Computed properties of AgBS2 (R3c)

The starting structure is a guess, made by putting other elements into another crystal's structure, and relaxing or resizing it with learned potentials.

Method
PBEsol: plane-wave DFT (VASP), gave the structure
PET-OMat-S: machine-learned potential, relaxed for itself
r2SCAN: meta-GGA DFT (VASP), relaxed for itself
mBEEF: meta-GGA DFT (VASP), at the PBEsol geometry

Computing times, on virtual CPUs of a shared Intel Xeon server
Method | k-points | One run
PBEsol (VASP) | 3×3×3 | not given
r2SCAN (VASP) | 3×3×3 | not given
r2SCAN (Quantum ESPRESSO) | 3×3×3 | 3.6 min on 8 CPUs
mBEEF (VASP) | 3×3×3 | not given
DD-r2SCANH (VASP) | 2×2×2 | not given
HSE06 (VASP) | 2×2×2 | not given
PET-OMat-S | n/a | under 1 s on 1 CPU
One run is the wall time to compute the 24-atom cell from scratch, at fixed geometry with those k-points, plus any analysis of its bands, orbitals and charges, which differs between methods. One run of DD-r2SCANH (VASP) leaves out the run for its permittivity.

The formation energy's elemental references include the S8 molecule. Optical values are for the mean permittivity over polarisations, from direct transitions, broadened by 0.1 eV or more, and lack excitons, local fields and phonons. They have a k-mesh of their own (4×4×4), which can leave them a few per cent off. The onset of absorption is not the band gap. In tests on known crystals, it was typically 23% too low in PBEsol and 8% too low in r2SCAN. In tests on transparent crystals, the index at 589 nm was typically 11% too high in PBEsol and 6% too high in r2SCAN. In tests on known crystals, the index and extinction at 193 nm were typically 0.1 off, and at times 0.6. A method whose gap is too narrow can find absorption in a crystal that is really transparent at that wavelength. mBEEF is a meta-GGA that was fitted to molecules, solids and adsorption together.

Structure
data_AgBS2
_symmetry_space_group_name_H-M 'R3c'
_symmetry_Int_Tables_number 161
_cell_length_a 15.352
_cell_length_b 15.352
_cell_length_c 7.121
_cell_angle_alpha 90
_cell_angle_beta 90
_cell_angle_gamma 120
loop_
_atom_site_label
_atom_site_fract_x
_atom_site_fract_y
_atom_site_fract_z
B1 0.1213 0.0214 0.3772
S1 0.1285 0.4188 0.0259
S2 0.1092 0.1326 0.3824
Ag1 0.4689 0.012 0.0011

Ag has 3 S at 2.47 to 2.51 Å; B has 3 S at 1.80 to 1.81 Å.

Properties
Property | Method and value
Formation energy (eV/atom) | PBEsol gives −0.275, PET-OMat-S gives −0.307, r2SCAN gives −0.386
Onset of strong absorption (10 per μm), in eV | PBEsol gives 2.30, r2SCAN gives 2.76, mBEEF gives 2.74
Reflectance at 589 nm (%) | PBEsol gives 27.3, r2SCAN gives 20.3, mBEEF gives 20.3
Refractive index at 589 nm | PBEsol gives 3.16, r2SCAN gives 2.64, mBEEF gives 2.64
Extinction coefficient at 193 nm | PBEsol gives 1.36, r2SCAN gives 1.16, mBEEF gives 1.09
Mean static permittivity | PBEsol gives 7.4

Stability
At 0 K, PBEsol finds no imaginary vibration at the zone centre.